Relaxed structures from a DFT study of one Co atom on free-standing monolayer 1H-WS2 with O in place of one S of the upper face

They can include metastable forms and reference structures, such as a clean host or a free molecule. Learned potentials proposed many of the starting structures, and made any amorphous part.

A slab (CoOS53W27, net moment 3 μB), relaxed in r2SCAN+rVV10:
82
Lattice="14.2655 8.2362 0 -14.2655 8.2362 0 0 0 17" pbc="T T F"
S 14.264 8.235 6.462
S -1.597 2.737 6.584
S 1.594 2.737 6.584
S -4.759 2.75 6.613
S 4.756 2.75 6.613
S -9.499 5.488 6.6
S -6.335 5.494 6.62
S -3.168 5.49 6.621
S -0.001 5.495 6.611
S 3.166 5.49 6.621
S 6.333 5.494 6.62
S 9.496 5.488 6.6
S -7.926 8.243 6.616
S -4.753 8.239 6.627
S -1.583 8.242 6.631
S 1.581 8.242 6.631
S 4.75 8.239 6.627
S 7.924 8.243 6.616
S -11.092 8.254 6.58
S 11.09 8.254 6.58
S -6.34 10.983 6.621
S -3.163 10.987 6.625
S -0.001 10.983 6.627
S 3.161 10.986 6.625
S 6.338 10.982 6.621
S -1.591 13.719 6.577
S 1.589 13.719 6.578
W -11.091 6.416 8.146
W 11.089 6.417 8.146
W -12.725 9.115 8.1
W 12.723 9.116 8.1
W -0.001 14.684 8.061
W -3.163 3.647 8.173
W -0.001 3.64 8.151
W 3.16 3.647 8.173
W -6.34 3.662 8.182
W 6.337 3.662 8.182
W -7.927 6.41 8.176
W -4.752 6.404 8.187
W -1.584 6.401 8.185
W 1.581 6.401 8.185
W 4.749 6.404 8.187
W 7.925 6.41 8.176
W -9.524 9.155 8.172
W -6.344 9.154 8.186
W -3.17 9.157 8.191
W -0.001 9.158 8.197
W 3.167 9.156 8.191
W 6.341 9.154 8.186
W 9.521 9.155 8.172
W -4.754 11.905 8.18
W -1.574 11.917 8.185
W 1.573 11.917 8.185
W 4.752 11.905 8.18
O -0.002 16.454 9.223
S -4.746 2.742 9.74
S -1.557 2.68 9.706
S 1.554 2.68 9.706
S 4.744 2.741 9.74
S -9.519 5.506 9.732
S -6.344 5.494 9.745
S -3.163 5.474 9.745
S -0.001 5.462 9.735
S 3.161 5.474 9.745
S 6.341 5.493 9.745
S 9.517 5.506 9.732
S -11.158 8.241 9.706
S -7.942 8.24 9.741
S 7.939 8.24 9.741
S 11.155 8.241 9.706
S -6.34 10.987 9.746
S -3.164 10.997 9.746
S 3.162 10.997 9.746
S 6.338 10.987 9.746
S -4.758 8.238 9.751
S -1.586 8.233 9.754
S 1.584 8.233 9.754
S 4.755 8.237 9.751
S -0.001 11.004 9.758
S -1.628 13.781 9.783
S 1.628 13.78 9.783
Co 0.001 14.876 10.538

A slab (CoOS53W27, net moment 3 μB), relaxed in r2SCAN+rVV10:
82
Lattice="14.2655 8.2362 0 -14.2655 8.2362 0 0 0 17" pbc="T T F"
S -0.002 16.467 6.628
S 4.757 2.746 6.731
S -6.342 5.492 6.727
S -3.17 5.487 6.743
S 3.167 5.487 6.743
S 6.34 5.492 6.728
S -7.936 8.241 6.726
S -4.757 8.233 6.732
S -1.585 8.223 6.739
S 1.583 8.222 6.74
S 4.755 8.233 6.732
S 7.934 8.241 6.726
S -11.106 8.251 6.703
S 11.104 8.251 6.705
S -6.339 10.98 6.724
S -3.167 10.973 6.722
S -0.001 10.965 6.721
S 3.165 10.972 6.721
S 6.336 10.979 6.724
S 9.506 10.981 6.73
S -4.753 13.726 6.711
S -1.578 13.708 6.688
S 1.575 13.708 6.688
S 4.752 13.725 6.711
S -1.579 2.743 6.772
S 1.576 2.742 6.773
S -0.001 5.474 6.758
W -0.001 14.657 8.215
W -3.186 3.659 8.3
W 3.183 3.659 8.3
W -7.936 6.407 8.284
W -4.761 6.406 8.297
W -1.587 6.402 8.313
W 1.584 6.401 8.313
W 4.758 6.405 8.298
W 7.934 6.407 8.285
W -12.731 9.103 8.256
W -0.001 9.147 8.298
W 12.731 9.106 8.258
W -9.525 9.15 8.29
W -6.346 9.151 8.29
W -3.171 9.151 8.295
W 3.169 9.15 8.295
W 6.344 9.151 8.291
W 9.522 9.151 8.29
W -7.919 11.896 8.29
W -4.748 11.898 8.282
W -1.58 11.898 8.278
W 1.578 11.898 8.278
W 4.746 11.898 8.281
W 7.916 11.897 8.289
W -3.154 14.643 8.26
W 3.152 14.643 8.259
W -0.002 3.673 8.355
O 0.001 16.374 9.384
S -11.145 8.223 9.837
S 11.144 8.224 9.837
S -3.164 10.991 9.849
S -0.001 10.989 9.849
S 3.162 10.991 9.849
S 6.329 10.985 9.85
S -4.734 13.735 9.838
S 4.732 13.735 9.837
S -1.556 13.757 9.82
S 1.554 13.757 9.819
S -6.355 5.491 9.852
S -3.184 5.492 9.868
S -0.001 5.503 9.897
S 3.181 5.49 9.869
S 6.353 5.491 9.853
S -7.939 8.234 9.85
S -4.762 8.239 9.856
S -1.589 8.241 9.865
S 1.587 8.241 9.865
S 4.76 8.239 9.857
S 7.937 8.234 9.851
S -9.496 10.976 9.856
S -6.332 10.984 9.85
S 9.493 10.977 9.856
S -1.645 2.766 9.958
S 1.64 2.758 9.955
Co -0.007 1.557 10.372

A slab (CoOS53W27, net moment 3 μB), relaxed in r2SCAN+rVV10:
82
Lattice="14.2655 8.2362 0 -14.2655 8.2362 0 0 0 17" pbc="T T F"
S 0.004 0.001 6.371
S -1.594 2.738 6.501
S 1.599 2.741 6.495
S 4.764 2.75 6.531
S -6.341 5.49 6.538
S -3.172 5.484 6.536
S 0.001 5.497 6.519
S 3.174 5.489 6.534
S 6.345 5.492 6.55
S -11.094 8.25 6.496
S -7.928 8.238 6.534
S -4.755 8.234 6.546
S -1.589 8.236 6.542
S 1.588 8.238 6.539
S 11.102 8.24 6.527
S -6.339 10.98 6.547
S -3.169 10.979 6.546
S -0.007 10.98 6.538
S 3.161 10.985 6.54
S 6.338 10.974 6.545
S 9.507 10.979 6.537
S -1.588 13.73 6.537
S 1.565 13.725 6.506
S 4.756 13.723 6.521
S 4.759 8.238 6.55
S 7.932 8.234 6.552
S -4.752 13.723 6.553
W -1.504 0.889 8.027
W 1.532 0.886 8.016
W 0.008 14.737 8.027
W -3.162 3.645 8.092
W 0.004 3.647 8.061
W 3.165 3.647 8.087
W -6.342 3.662 8.103
W -11.109 6.417 8.063
W -7.934 6.407 8.095
W -4.755 6.399 8.104
W -1.583 6.397 8.095
W 1.584 6.399 8.094
W 4.751 6.402 8.107
W 7.93 6.408 8.119
W 11.09 6.421 8.083
W -6.347 9.146 8.106
W -3.171 9.149 8.112
W 0 9.149 8.102
W 6.345 9.15 8.117
W -9.526 9.153 8.087
W 3.167 9.155 8.107
W 9.522 9.153 8.105
W -7.927 11.894 8.109
W -4.751 11.885 8.115
W -1.591 11.893 8.101
W 1.57 11.913 8.095
W 4.747 11.902 8.099
O 0.017 0.015 9.114
S -1.543 2.697 9.627
S 1.558 2.687 9.621
S -9.535 5.506 9.648
S 0.002 5.464 9.646
S -11.162 8.243 9.622
S 1.556 13.792 9.626
S -4.748 2.749 9.662
S 4.74 2.736 9.658
S -6.348 5.493 9.664
S -3.162 5.473 9.66
S 3.159 5.472 9.66
S 6.332 5.489 9.673
S -7.948 8.234 9.659
S -4.759 8.228 9.67
S -1.581 8.224 9.666
S 1.583 8.229 9.664
S 4.751 8.236 9.672
S 7.945 8.239 9.68
S 11.183 8.32 9.694
S -6.347 10.97 9.673
S -3.162 10.983 9.679
S 0 10.985 9.661
S 3.156 10.999 9.663
S 6.334 10.989 9.668
S -4.796 13.688 9.736
S -1.493 13.757 9.684
Co 11.069 6.446 10.629

A slab (CoOS53W27, net moment 1 μB), relaxed in r2SCAN+rVV10:
82
Lattice="14.2655 8.2362 0 -14.2655 8.2362 0 0 0 17" pbc="T T F"
S -0.001 0.006 6.313
S -1.591 2.747 6.438
S 1.589 2.747 6.438
S -11.101 8.265 6.432
S 11.099 8.265 6.431
S -1.578 13.723 6.423
S 1.576 13.723 6.423
S -4.765 2.76 6.459
S 4.763 2.76 6.459
S -9.512 5.501 6.453
S -6.345 5.502 6.469
S -3.177 5.49 6.466
S -0.001 5.497 6.462
S 3.175 5.49 6.466
S 6.343 5.502 6.469
S 9.51 5.5 6.452
S -4.757 8.243 6.472
S -1.588 8.237 6.471
S 1.585 8.237 6.471
S 4.755 8.243 6.472
S -7.931 8.251 6.466
S 7.929 8.251 6.466
S -6.338 10.99 6.467
S -3.168 10.986 6.464
S -0.001 10.979 6.459
S 3.166 10.986 6.464
S 6.335 10.99 6.467
W -0.001 14.696 7.94
W -1.53 0.89 7.953
W 1.527 0.891 7.954
W -3.17 3.649 8.01
W 3.168 3.649 8.01
W -6.346 3.67 8.03
W -0.001 3.651 8.013
W 6.344 3.67 8.03
W -11.116 6.425 7.995
W -7.937 6.419 8.025
W -4.758 6.411 8.033
W -1.589 6.402 8.03
W 1.586 6.401 8.03
W 4.756 6.411 8.033
W 7.935 6.419 8.025
W 11.114 6.425 7.995
W -9.527 9.169 8.019
W -6.345 9.161 8.033
W -3.17 9.16 8.033
W -0.001 9.156 8.031
W 3.168 9.16 8.033
W 6.342 9.161 8.033
W 9.525 9.168 8.019
W -4.748 11.91 8.024
W -1.578 11.914 8.015
W 1.575 11.914 8.015
W 4.746 11.91 8.025
O -0.002 16.455 9.062
S -1.53 2.691 9.612
S 1.528 2.692 9.612
S -4.75 2.752 9.589
S 4.748 2.752 9.589
S -9.539 5.514 9.576
S -6.352 5.502 9.592
S -3.17 5.476 9.59
S -0.001 5.481 9.588
S 3.168 5.476 9.59
S 6.349 5.502 9.592
S 9.536 5.514 9.576
S -11.168 8.248 9.562
S -7.947 8.249 9.589
S -4.757 8.244 9.597
S -1.586 8.237 9.593
S 1.584 8.237 9.593
S 4.755 8.244 9.597
S 7.945 8.249 9.589
S 11.165 8.247 9.562
S -6.334 10.995 9.593
S -3.16 11.003 9.588
S -0.001 10.999 9.585
S 3.157 11.003 9.588
S 6.332 10.995 9.593
S -1.547 13.788 9.552
S 1.545 13.788 9.552
Co 0.003 1.203 10.687

A slab (CoOS53W27, net moment 3 μB), relaxed in r2SCAN+rVV10:
82
Lattice="14.2655 8.2362 0 -14.2655 8.2362 0 0 0 17" pbc="T T F"
Co -0.002 14.546 6.395
S 0.001 0.073 7.2
S -1.606 2.744 7.426
S 1.604 2.744 7.426
S -11.082 8.256 7.411
S 11.081 8.254 7.412
S -0.002 10.975 7.445
S -1.658 13.691 7.35
S 1.655 13.693 7.351
S -4.765 2.754 7.464
S 4.763 2.754 7.464
S -9.489 5.49 7.451
S -6.336 5.493 7.478
S -3.174 5.489 7.471
S -0.001 5.494 7.455
S 3.172 5.49 7.471
S 6.334 5.493 7.478
S 9.487 5.489 7.451
S -7.921 8.24 7.47
S -4.757 8.234 7.482
S -1.59 8.233 7.472
S 1.588 8.233 7.472
S 4.755 8.234 7.482
S 7.919 8.24 7.47
S -6.343 10.98 7.476
S -3.176 10.971 7.465
S 3.173 10.972 7.466
S 6.34 10.98 7.476
W -12.724 9.108 8.93
W 12.724 9.107 8.93
W -0.002 14.698 8.915
W -3.166 3.647 9.022
W -0.001 3.637 8.99
W 3.164 3.647 9.022
W -6.341 3.662 9.039
W 6.339 3.662 9.039
W -11.097 6.429 8.979
W -7.928 6.41 9.033
W -4.753 6.402 9.043
W -1.584 6.397 9.031
W 1.582 6.397 9.031
W 4.75 6.403 9.043
W 7.926 6.41 9.033
W 11.095 6.426 8.979
W -9.524 9.156 9.015
W -6.344 9.153 9.042
W -3.17 9.153 9.039
W -0.001 9.154 9.026
W 3.167 9.153 9.039
W 6.341 9.153 9.042
W 9.522 9.155 9.015
W -4.752 11.903 9.027
W -1.575 11.907 9.004
W 1.572 11.907 9.004
W 4.749 11.904 9.027
O 0 16.457 9.979
S -1.552 2.671 10.545
S 1.551 2.672 10.545
S -11.169 8.242 10.543
S 11.168 8.241 10.543
S -1.539 13.798 10.521
S 1.537 13.8 10.52
S 4.742 2.737 10.591
S -9.539 5.508 10.577
S -6.346 5.492 10.603
S -3.16 5.471 10.597
S -0.001 5.455 10.579
S 3.158 5.471 10.597
S 6.343 5.493 10.603
S 9.536 5.507 10.578
S -7.948 8.241 10.595
S -4.754 8.237 10.605
S -1.58 8.233 10.595
S 1.577 8.234 10.595
S 4.752 8.238 10.605
S 7.946 8.241 10.595
S -6.335 10.989 10.6
S -3.155 11.003 10.588
S -0.001 11.003 10.576
S 3.152 11.004 10.588
S 6.332 10.989 10.6
S 9.522 10.973 10.591

A slab (CoOS53W27, net moment 1 μB), relaxed in r2SCAN+rVV10:
82
Lattice="14.2655 8.2362 0 -14.2655 8.2362 0 0 0 17" pbc="T T F"
Co -0.021 2.018 6.103
S -0.001 0.018 7.55
S -1.567 2.723 7.709
S 1.566 2.723 7.707
S -11.095 8.245 7.718
S 11.094 8.245 7.719
S -1.571 13.713 7.725
S 1.569 13.713 7.725
S -4.762 2.75 7.756
S 4.76 2.75 7.756
S -6.343 5.492 7.768
S -3.175 5.487 7.764
S -0.001 5.489 7.751
S 3.173 5.488 7.764
S 6.341 5.492 7.768
S -7.929 8.239 7.763
S -4.756 8.235 7.774
S -1.587 8.23 7.773
S 1.586 8.23 7.773
S 4.754 8.235 7.774
S 7.928 8.239 7.764
S -6.338 10.978 7.768
S -3.167 10.977 7.766
S -0.001 10.969 7.762
S 3.165 10.977 7.766
S 6.337 10.978 7.768
S -4.756 13.722 7.751
S 4.754 13.722 7.751
W -12.74 9.113 9.237
W 12.739 9.113 9.238
W -0.001 14.706 9.247
W -3.164 3.645 9.318
W -0.001 3.64 9.303
W 3.161 3.645 9.318
W 6.341 3.66 9.329
W -7.936 6.407 9.324
W -4.757 6.402 9.334
W -1.586 6.391 9.329
W 1.584 6.391 9.329
W 4.756 6.402 9.334
W 7.935 6.407 9.324
W -0.001 9.146 9.334
W -9.531 9.154 9.312
W -6.346 9.15 9.333
W -3.169 9.151 9.335
W 3.168 9.151 9.336
W 6.344 9.15 9.333
W 9.529 9.154 9.312
W -4.749 11.899 9.326
W -1.576 11.905 9.318
W 1.574 11.905 9.318
W 4.747 11.899 9.325
W 7.922 11.896 9.329
W -3.149 14.649 9.289
W 3.147 14.648 9.289
O 0 16.466 10.314
S -11.169 8.239 10.846
S 11.167 8.239 10.847
S 1.541 13.783 10.85
S -4.743 2.74 10.883
S -1.556 2.674 10.854
S 1.555 2.674 10.854
S 4.741 2.74 10.883
S -6.351 5.491 10.892
S -3.168 5.467 10.89
S -0.001 5.458 10.884
S 3.166 5.466 10.89
S 6.349 5.491 10.892
S -7.951 8.239 10.886
S -4.759 8.234 10.897
S -1.585 8.225 10.895
S 1.583 8.225 10.895
S 4.757 8.234 10.897
S 7.949 8.239 10.886
S -6.337 10.985 10.893
S -3.159 10.995 10.891
S -0.001 10.99 10.888
S 3.158 10.995 10.891
S 6.336 10.985 10.893
S -4.727 13.741 10.874
S 4.725 13.741 10.874
S -1.543 13.783 10.85

A slab (CoOS53W27, net moment 3 μB), relaxed in r2SCAN+rVV10:
82
Lattice="14.2655 8.2362 0 -14.2655 8.2362 0 0 0 17" pbc="T T F"
S -0.001 16.444 6.544
S -1.598 2.727 6.632
S 1.596 2.727 6.632
S -0.001 5.486 6.649
S -11.097 8.245 6.649
S 11.095 8.245 6.649
S -6.342 5.496 6.669
S -3.176 5.483 6.661
S 3.174 5.483 6.661
S 6.34 5.496 6.669
S -7.92 8.242 6.668
S -4.744 8.245 6.685
S -1.593 8.233 6.686
S 1.591 8.233 6.686
S 4.742 8.245 6.685
S 7.918 8.242 6.668
S -9.499 10.986 6.657
S -6.322 10.987 6.682
S -3.138 10.997 6.725
S 3.136 10.997 6.725
S 6.32 10.987 6.682
S 9.497 10.986 6.657
S -4.754 13.722 6.677
S 4.752 13.722 6.677
S -0.001 10.986 6.777
S -1.559 13.706 6.753
S 1.556 13.706 6.753
W -1.53 0.889 8.169
W 1.528 0.889 8.169
W -3.168 3.643 8.215
W -0.001 3.638 8.193
W 3.166 3.643 8.215
W -6.344 3.664 8.232
W 6.342 3.664 8.232
W -11.082 6.431 8.233
W -7.925 6.413 8.234
W -4.753 6.401 8.234
W -1.588 6.383 8.227
W 1.586 6.383 8.227
W 4.751 6.401 8.234
W 7.923 6.413 8.234
W 11.08 6.431 8.233
W -9.516 9.163 8.22
W -6.34 9.153 8.241
W 6.338 9.153 8.241
W 9.514 9.163 8.22
W -3.168 9.147 8.264
W -0.001 9.105 8.257
W 3.166 9.147 8.264
W -4.752 11.905 8.259
W -1.576 11.895 8.339
W 1.574 11.895 8.339
W 4.749 11.905 8.259
W -0.001 14.748 8.252
O -0.001 0.044 9.283
S -4.751 2.747 9.786
S -1.558 2.695 9.759
S 1.556 2.695 9.759
S 4.749 2.747 9.786
S -9.5 5.513 9.805
S -6.339 5.493 9.796
S -3.167 5.462 9.789
S -0.001 5.45 9.777
S 3.165 5.462 9.789
S 6.337 5.493 9.796
S 9.498 5.513 9.805
S -7.939 8.244 9.795
S -4.763 8.225 9.809
S -1.595 8.186 9.813
S 1.593 8.186 9.813
S 4.761 8.225 9.809
S 7.937 8.244 9.795
S -11.137 8.279 9.77
S 11.135 8.279 9.77
S -6.348 10.984 9.806
S 6.346 10.984 9.806
S -0.001 10.814 9.945
S -3.188 10.978 9.851
S 3.186 10.978 9.851
S -1.659 13.907 9.913
S 1.657 13.907 9.913
Co -0.001 12.805 10.456

A slab (CoOS53W27, net moment 3 μB), relaxed in r2SCAN+rVV10:
82
Lattice="14.2655 8.2362 0 -14.2655 8.2362 0 0 0 17" pbc="T T F"
S -0.002 16.452 6.678
S -1.595 2.729 6.754
S 1.591 2.729 6.754
S -4.763 2.754 6.769
S 4.759 2.754 6.77
S -6.338 5.5 6.777
S -3.168 5.49 6.777
S -0.002 5.494 6.773
S 3.165 5.49 6.778
S 6.335 5.5 6.777
S 9.515 5.493 6.798
S -11.103 8.247 6.774
S -7.923 8.247 6.778
S -4.743 8.249 6.798
S -1.583 8.248 6.816
S 1.579 8.248 6.817
S 4.739 8.249 6.798
S 7.919 8.247 6.778
S 11.099 8.247 6.774
S -6.327 10.992 6.793
S -3.15 10.998 6.836
S 3.147 10.998 6.836
S 6.323 10.992 6.792
S 4.747 13.73 6.798
S -0.002 11.005 6.937
S -1.547 13.719 6.926
S 1.543 13.719 6.926
W -1.534 0.896 8.296
W 1.53 0.896 8.296
W -3.167 3.65 8.332
W -0.002 3.645 8.316
W 3.163 3.65 8.332
W -6.34 3.669 8.341
W 6.337 3.669 8.341
W -7.918 6.418 8.344
W -4.751 6.404 8.346
W 4.748 6.404 8.346
W 7.914 6.418 8.344
W -9.515 9.169 8.336
W 9.511 9.169 8.336
W -11.074 6.44 8.367
W -1.588 6.391 8.351
W 1.584 6.391 8.351
W 11.071 6.44 8.367
W -0.002 9.118 8.401
W -6.344 9.158 8.351
W -3.173 9.154 8.383
W 3.169 9.154 8.383
W 6.34 9.158 8.351
W -4.759 11.905 8.375
W 4.755 11.905 8.375
W -0.002 14.778 8.437
W -1.624 11.879 8.486
W 1.62 11.879 8.485
O -0.002 0.061 9.429
S -1.561 2.705 9.882
S 1.557 2.705 9.882
S -4.752 2.754 9.9
S 4.748 2.753 9.9
S -9.477 5.517 9.922
S -6.335 5.496 9.906
S -3.17 5.468 9.906
S -0.002 5.458 9.901
S 3.167 5.468 9.906
S 6.332 5.496 9.906
S 9.474 5.517 9.922
S -7.937 8.248 9.906
S -4.77 8.226 9.921
S -1.603 8.192 9.941
S 1.599 8.192 9.941
S 4.767 8.226 9.921
S 7.933 8.248 9.906
S -11.128 8.292 9.897
S 11.124 8.293 9.897
S -6.359 10.986 9.917
S 6.356 10.986 9.917
S -3.221 10.965 9.987
S 3.217 10.965 9.987
S -0.001 10.837 10.091
S -1.763 13.886 10.099
S 1.759 13.885 10.098
Co -0.003 12.912 10.322

A slab (CoOS53W27, net moment 3 μB), relaxed in r2SCAN+rVV10:
82
Lattice="14.2655 8.2362 0 -14.2655 8.2362 0 0 0 17" pbc="T T F"
S 0.031 0.296 6.775
S 1.607 3.09 6.826
S 4.731 2.736 7.002
S -1.624 2.856 6.952
S -6.355 5.443 7.032
S -3.218 5.504 7.011
S 6.354 5.474 7.028
S -0.038 5.628 6.979
S 3.21 5.591 7.004
S -11.242 8.187 7.021
S -8.009 8.197 7.024
S -4.845 8.184 7.026
S -1.65 8.235 7.023
S 4.803 8.228 7.034
S 7.973 8.2 7.037
S 11.157 8.208 7.007
S 1.593 8.252 7.028
S -6.401 10.934 7.028
S -3.297 10.863 6.994
S -0.037 10.882 7.042
S 3.206 10.903 7.021
S 6.372 10.918 7.041
S 9.511 10.95 7.023
S 1.582 13.588 7.011
S 4.837 13.605 6.954
S -4.767 13.669 7.025
S -1.648 13.553 7.05
W 1.508 1.42 8.422
W -1.519 1.036 8.484
W -0.012 3.81 8.512
W 3.17 3.761 8.545
W 1.045 15.485 8.465
W 6.301 3.638 8.584
W -3.182 3.679 8.569
W -7.951 6.35 8.592
W -4.799 6.373 8.596
W -1.638 6.43 8.577
W 1.584 6.445 8.575
W 4.789 6.419 8.596
W 7.945 6.367 8.595
W -9.609 9.136 8.556
W -6.424 9.103 8.593
W -3.269 9.088 8.597
W -0.034 9.098 8.596
W 3.207 9.116 8.606
W 6.389 9.108 8.609
W 9.575 9.119 8.584
W -1.749 11.699 8.59
W 1.628 11.742 8.601
W -4.809 11.826 8.592
W 4.784 11.827 8.605
W 7.936 11.853 8.601
Co -0.142 13.621 8.573
W 3.346 14.426 8.566
W -3.176 14.589 8.569
O 0.079 0.389 9.572
S -11.35 8.208 10.002
S 4.69 2.724 10.122
S -1.553 2.796 10.097
S 3.185 5.543 10.145
S -0.032 5.563 10.131
S -8.043 8.21 10.138
S 11.254 8.217 10.09
S 9.545 10.946 10.149
S -1.641 13.576 10.1
S -4.746 13.68 10.148
S 1.543 13.65 10.118
S 1.552 2.966 10.158
S -6.358 5.449 10.163
S -3.197 5.481 10.153
S 6.351 5.462 10.159
S -4.849 8.183 10.167
S -1.646 8.214 10.16
S 1.585 8.225 10.16
S 4.8 8.215 10.177
S 7.998 8.198 10.16
S -6.41 10.937 10.154
S -3.294 10.869 10.195
S -0.043 10.885 10.154
S 3.199 10.909 10.191
S 6.376 10.925 10.173
S 4.809 13.634 10.226

A slab (CoOS53W27, net moment 3 μB), relaxed in r2SCAN+rVV10:
82
Lattice="14.2655 8.2362 0 -14.2655 8.2362 0 0 0 17" pbc="T T F"
Co -0.004 12.866 6.586
S -0.002 0.037 7.025
S -1.771 13.787 7.048
S 1.765 13.785 7.049
S -0.001 10.859 7.139
S -1.604 2.752 7.223
S 1.6 2.752 7.223
S -9.46 5.503 7.247
S 9.455 5.503 7.247
S -11.066 8.287 7.212
S 11.061 8.287 7.212
S -3.216 10.961 7.213
S 3.212 10.96 7.213
S -4.769 2.761 7.274
S 4.764 2.761 7.273
S -6.331 5.498 7.286
S -3.179 5.485 7.275
S -0.002 5.492 7.254
S 3.175 5.485 7.275
S 6.327 5.498 7.286
S -7.92 8.249 7.279
S -4.769 8.231 7.28
S -1.605 8.207 7.254
S 1.6 8.207 7.254
S 4.764 8.231 7.28
S 7.915 8.249 7.279
S -6.358 10.983 7.276
S 6.354 10.983 7.276
W -0.002 14.706 8.599
W 1.523 0.879 8.715
W 12.738 9.115 8.715
W -1.617 11.915 8.704
W 1.613 11.914 8.706
W -3.166 3.647 8.827
W -0.002 3.641 8.79
W 3.161 3.647 8.827
W -6.34 3.669 8.849
W 6.336 3.669 8.849
W -11.079 6.444 8.766
W -7.919 6.419 8.84
W -1.587 6.393 8.829
W 1.583 6.393 8.829
W 7.915 6.419 8.84
W 11.074 6.444 8.767
W -0.002 9.121 8.799
W -9.521 9.166 8.827
W -6.344 9.16 8.847
W -3.172 9.157 8.818
W 3.167 9.157 8.818
W 6.34 9.16 8.847
W 9.516 9.166 8.828
W -4.759 11.906 8.812
W 4.754 11.906 8.813
W -4.75 6.406 8.85
W 4.746 6.406 8.85
O -0.002 16.45 9.761
S -1.527 13.792 10.226
S 1.522 13.793 10.227
S -1.549 2.665 10.343
S 1.545 2.665 10.343
S -11.179 8.246 10.338
S 11.174 8.246 10.338
S -3.135 11.021 10.348
S -0.003 11.028 10.26
S 3.131 11.021 10.349
S -4.744 2.745 10.403
S 4.739 2.744 10.403
S -9.542 5.512 10.369
S -6.342 5.5 10.414
S -3.157 5.473 10.402
S -0.002 5.457 10.381
S 3.152 5.472 10.403
S 6.337 5.5 10.414
S 9.537 5.512 10.369
S -7.943 8.249 10.406
S -1.581 8.24 10.379
S 1.577 8.24 10.379
S 7.939 8.248 10.406
S -4.743 8.25 10.403
S 4.739 8.25 10.403
S -6.327 10.998 10.402
S 6.323 10.998 10.402

A slab (CoOS53W27, net moment 1 μB), relaxed in r2SCAN+rVV10:
82
Lattice="14.2655 8.2362 0 -14.2655 8.2362 0 0 0 17" pbc="T T F"
S 0.01 0.007 6.462
S 1.613 2.747 6.581
S -4.743 2.751 6.629
S -1.579 2.761 6.578
S -9.496 5.495 6.613
S -6.326 5.492 6.633
S -3.16 5.489 6.627
S 0.014 5.511 6.601
S 3.187 5.494 6.617
S 6.352 5.498 6.623
S -7.917 8.241 6.623
S -4.744 8.239 6.629
S -1.575 8.242 6.623
S 1.601 8.247 6.622
S 4.77 8.245 6.629
S 7.944 8.247 6.627
S 11.097 8.243 6.578
S -11.087 8.256 6.585
S -9.494 10.988 6.615
S -6.33 10.981 6.622
S -3.154 10.984 6.618
S 0.013 10.984 6.614
S 3.182 10.991 6.623
S 6.357 10.988 6.633
S -4.754 13.724 6.602
S -1.561 13.721 6.581
S 1.584 13.729 6.585
W -1.538 0.902 8.06
W 1.542 0.902 8.1
W 0.022 3.667 8.146
W -3.152 14.639 8.147
W 0.002 14.704 8.1
W -3.148 3.647 8.186
W -6.324 3.664 8.199
W 3.178 3.655 8.173
W -11.103 6.423 8.151
W -7.921 6.413 8.187
W -4.741 6.409 8.193
W -1.569 6.407 8.182
W 1.599 6.41 8.177
W 4.767 6.41 8.187
W 7.944 6.411 8.182
W -9.516 9.157 8.175
W -6.333 9.155 8.189
W -3.156 9.159 8.187
W 0.013 9.159 8.184
W 3.182 9.163 8.189
W 6.356 9.157 8.193
W 9.545 9.158 8.186
W -7.914 11.901 8.184
W -4.741 11.902 8.177
W -1.565 11.912 8.173
W 1.588 11.917 8.174
W 4.763 11.908 8.186
O -0.005 0.015 9.223
S 1.568 2.697 9.706
S 4.757 2.745 9.741
S -9.525 5.512 9.737
S -3.149 5.484 9.748
S 0.02 5.483 9.733
S 3.176 5.482 9.742
S 6.356 5.496 9.747
S -7.933 8.244 9.747
S -1.57 8.239 9.747
S 1.597 8.24 9.746
S 7.954 8.241 9.748
S -11.157 8.25 9.706
S -6.326 10.989 9.747
S -3.149 11 9.742
S 0.012 10.999 9.741
S 3.17 11.004 9.747
S -4.727 13.733 9.734
S -1.54 13.784 9.707
S 1.554 13.791 9.706
S -4.724 2.74 9.759
S -1.506 2.763 9.784
S -6.332 5.499 9.755
S -4.743 8.243 9.753
S 4.766 8.241 9.752
S 11.134 8.18 9.782
S 6.348 10.99 9.755
Co -1.368 0.806 10.538
